Relaxed structures: Ge/Si0.375Ge0.625 on Si0.9375Ge0.0625(001)

Each layer is strained to the substrate's lattice, and an alloy is one quasirandom cell.

Bulk Ge, strained in its (001) plane (Ge4), relaxed in r2SCAN+rVV10:
{"group": "I4_1/amd", "origin": 2, "cell": {"a": 3.85, "c": 5.801}, "sites": [["Ge", "4a", 0, 0.25, 0.875]]}

A superlattice of the two layers (Ge76Si20), relaxed in r2SCAN:
96
Lattice="7.7004 0 0 0 7.7004 0 0 0 34.3361" pbc="T T T"
Ge 3.856 3.879 0.695
Ge 7.693 3.851 0.712
Ge 3.85 7.67 0.707
Ge 7.698 7.698 0.723
Ge 1.928 0.001 2.166
Ge 1.928 3.849 2.153
Ge 5.771 3.862 2.166
Ge 5.771 7.688 2.169
Ge 1.931 1.928 3.615
Ge 5.77 1.925 3.608
Ge 1.924 5.772 3.614
Ge 5.776 5.774 3.631
Ge 3.852 1.926 5.072
Ge 7.699 1.926 5.062
Ge 0.004 5.774 5.074
Ge 3.846 5.774 5.073
Ge 0.001 0.003 6.522
Ge 3.85 0 6.525
Ge 0 3.847 6.523
Ge 3.85 3.85 6.526
Ge 1.925 0.001 7.978
Ge 5.776 0 7.977
Ge 1.925 3.849 7.978
Ge 5.776 3.85 7.977
Ge 1.925 1.925 9.431
Ge 5.776 1.926 9.432
Ge 1.925 5.775 9.43
Ge 5.776 5.775 9.431
Ge 0.002 1.926 10.885
Ge 3.849 1.926 10.885
Ge 0.001 5.774 10.885
Ge 3.85 5.774 10.886
Ge 0.001 0.001 12.335
Ge 3.851 0.001 12.337
Ge 0.003 3.85 12.34
Ge 3.848 3.849 12.342
Ge 5.777 0.004 13.787
Ge 5.777 3.846 13.79
Ge 1.925 3.852 13.802
Ge 1.925 7.699 13.788
Ge 1.923 1.918 15.246
Ge 5.779 1.924 15.248
Ge 5.776 5.777 15.23
Ge 1.926 5.783 15.251
Ge 0.003 1.919 16.713
Ge 3.849 1.92 16.701
Ge 3.862 5.782 16.698
Ge 7.69 5.782 16.697
Si 0 3.859 18.085
Si 3.853 3.853 18.078
Si 3.875 7.699 18.107
Si 7.678 7.692 18.114
Si 5.774 0.016 19.482
Ge 5.774 3.833 19.476
Ge 1.929 3.884 19.472
Ge 1.929 7.667 19.488
Ge 1.923 1.933 20.895
Si 5.777 1.902 20.865
Si 1.949 5.768 20.921
Ge 5.751 5.8 20.904
Ge 3.886 1.927 22.292
Ge 7.665 1.927 22.304
Ge 0.026 5.772 22.316
Si 3.828 5.772 22.306
Ge 3.875 3.872 23.735
Ge 3.844 7.678 23.715
Ge 0.007 0.004 23.757
Ge 7.674 3.845 23.777
Ge 1.939 0.029 25.198
Ge 1.938 3.823 25.198
Si 5.761 3.857 25.171
Ge 5.762 7.693 25.171
Si 1.954 1.923 26.622
Ge 5.743 1.953 26.59
Ge 5.746 5.747 26.596
Ge 1.951 5.779 26.628
Ge 0.021 1.926 28.015
Si 3.83 1.926 28.012
Si 3.862 5.775 28.035
Ge 7.686 5.775 28.039
Si 3.876 0.005 29.375
Si 7.673 0.002 29.425
Si 0.003 3.849 29.415
Si 3.846 3.846 29.364
Si 5.761 0.026 30.778
Ge 5.762 3.821 30.779
Ge 1.938 3.881 30.789
Ge 1.938 7.67 30.775
Ge 1.931 1.922 32.2
Si 5.766 1.899 32.178
Si 1.956 5.779 32.219
Ge 5.741 5.802 32.188
Ge 3.881 1.918 33.615
Ge 7.666 1.919 33.601
Ge 0.019 5.78 33.596
Si 3.831 5.78 33.609
